Relaxed structures from a DFT study of the aqueous equilibrium [Pt(H2O)4]²⁺ + C2H8N2 ⇌ [Pt(C2H8N2)(H2O)2]²⁺ + 2 H2O; ligand, in any protonation state: ethylenediamine

They can include metastable forms and fragments. Learned potentials proposed many of the starting structures.

A dissolved species (2 C, 12 H, 2 N, 2 O and 1 Pt atoms, charge +2, singlet), relaxed in B3LYP-D4 in a continuum of water:
19
pbc="F F F"
Pt 0.461 0.531 -0.59
N -1.326 0.653 0.366
C -1.651 -0.66 1.005
C -0.363 -1.22 1.571
N 0.66 -1.181 0.48
H -2.082 0.941 -0.266
H -1.256 1.386 1.083
H -2.412 -0.522 1.784
H -2.053 -1.319 0.222
H 0.007 -0.595 2.395
H -0.49 -2.25 1.932
H 1.605 -1.279 0.871
H 0.528 -1.977 -0.155
O 0.161 2.323 -1.634
O 2.321 0.389 -1.54
H -0.501 2.24 -2.344
H 0.973 2.645 -2.067
H 3.061 0.234 -0.926
H 2.356 -0.339 -2.188

A dissolved species (2 C, 12 H, 2 N, 2 O and 1 Pt atoms, charge +2, singlet), relaxed in B3LYP-D4 in a continuum of water:
19
pbc="F F F"
Pt 0.736 -0.254 -0.565
N -0.094 1.449 0.159
C -1.444 1.151 0.731
C -1.35 -0.181 1.447
N -0.738 -1.159 0.494
H 0.523 1.824 0.891
H -0.163 2.177 -0.561
H -2.154 1.096 -0.106
H -1.751 1.958 1.411
H -0.689 -0.11 2.321
H -2.337 -0.539 1.771
H -1.449 -1.498 -0.166
H -0.397 -1.986 0.998
O 1.573 -2.037 -1.286
O 2.24 0.72 -1.654
H 0.927 -2.607 -1.74
H 1.956 -2.586 -0.578
H 1.892 1.19 -2.433
H 2.717 1.392 -1.134

A dissolved species (2 C, 12 H, 2 N, 2 O and 1 Pt atoms, charge +2, singlet), relaxed in B3LYP-D4 in a continuum of water:
19
pbc="F F F"
Pt -0.302 -0.596 0.543
N 0.914 -0.49 -1.076
C 0.701 0.81 -1.786
C 0.506 1.878 -0.73
N -0.547 1.389 0.214
H 0.764 -1.277 -1.717
H 1.889 -0.561 -0.757
H 1.56 1.031 -2.435
H -0.199 0.705 -2.406
H 0.202 2.837 -1.172
H 1.427 2.028 -0.149
H -0.524 1.926 1.088
H -1.479 1.538 -0.192
O -0.006 -2.659 0.763
O -1.571 -0.573 2.209
H -0.682 -3.086 1.32
H -2.363 -1.129 2.086
H 0.85 -2.871 1.178
H -1.14 -0.902 3.018

A dissolved species (2 C, 12 H, 2 N, 2 O and 1 Pt atoms, charge +2, singlet), relaxed in B3LYP-D4 in a continuum of water:
19
pbc="F F F"
Pt 0.572 -0.704 0.152
N 0.54 1.143 -0.685
C -0.738 1.835 -0.332
C -1.845 0.803 -0.397
N -1.412 -0.372 0.421
H 0.613 1.039 -1.705
H 1.346 1.709 -0.396
H -0.631 2.231 0.687
H -0.919 2.67 -1.024
H -1.992 0.453 -1.428
H -2.795 1.2 -0.015
H -1.578 -0.186 1.418
H -1.973 -1.198 0.186
O 0.483 -2.618 1
O 2.622 -1.013 -0.132
H 1.315 -3.116 0.899
H 2.917 -0.838 -1.044
H 3.169 -0.444 0.439
H 0.305 -2.595 1.958

A dissolved species (2 C, 12 H, 2 N, 2 O and 1 Pt atoms, charge +2, singlet), relaxed in B3LYP-D4 in a continuum of water:
19
pbc="F F F"
Pt -0.271 -0.469 0.743
N -0.957 0.903 -0.585
C 0.18 1.426 -1.405
C 1.094 0.259 -1.71
N 1.395 -0.426 -0.415
H -1.649 0.447 -1.194
H -1.448 1.675 -0.12
H 0.701 2.184 -0.803
H -0.202 1.897 -2.321
H 0.593 -0.47 -2.362
H 2.027 0.586 -2.19
H 1.766 -1.367 -0.584
H 2.129 0.086 0.091
O 0.518 -1.927 2.025
O -1.993 -0.476 1.932
H 1.29 -1.609 2.528
H -2.754 -0.904 1.498
H -2.297 0.416 2.182
H -0.124 -2.232 2.691

A dissolved species with 12 outer waters (2 C, 36 H, 2 N, 14 O and 1 Pt atoms, charge +2, singlet), relaxed in B3LYP-D4 in a continuum of water:
55
pbc="F F F"
Pt -0.466 0.979 -0.209
N 0.746 1.049 -1.841
C 0.422 2.243 -2.674
C 0.031 3.375 -1.746
N -1.007 2.844 -0.815
H 0.658 0.195 -2.42
H 1.73 1.102 -1.523
H 1.283 2.513 -3.302
H -0.421 1.979 -3.33
H -0.36 4.241 -2.3
H 0.888 3.698 -1.139
H -1.15 3.466 -0.005
H -1.911 2.787 -1.298
O 0.157 -0.931 0.344
O -1.738 1.031 1.448
H -0.655 -1.491 0.571
H -2.594 0.581 1.215
H 0.743 -0.867 1.155
H -1.367 0.542 2.262
O -1.992 -2.362 0.709
H -2.744 -1.736 0.611
H -1.964 -2.914 -0.111
O 3.521 1.16 -0.904
H 3.797 0.207 -0.963
H 4.199 1.668 -1.372
O 4.091 -1.479 -1.103
H 4.483 -1.853 -0.299
H 3.21 -1.918 -1.189
O 2.421 1.944 1.465
H 2.882 1.706 0.623
H 1.518 2.165 1.177
O 1.723 -0.48 2.425
H 2.097 0.399 2.144
H 2.473 -1.046 2.659
O -1.804 3.827 1.892
H -1.841 2.848 1.925
H -1.096 4.068 2.509
O -0.788 -0.169 3.548
H -1.157 -1.086 3.57
H 0.158 -0.292 3.31
O -1.707 -2.764 3.407
H -2.564 -2.957 3.816
H -1.875 -2.765 2.436
O 1.56 -2.547 -1.387
H 1.05 -2.017 -0.729
H 1.506 -3.468 -1.088
O -3.922 -0.353 0.691
H -4.665 -0.446 1.31
H -4.32 -0.065 -0.147
O 0.443 -1.325 -3.593
H 0.811 -1.909 -2.892
H -0.491 -1.573 -3.659
O -1.639 -3.695 -1.654
H -0.73 -3.446 -1.893
H -1.63 -4.664 -1.635
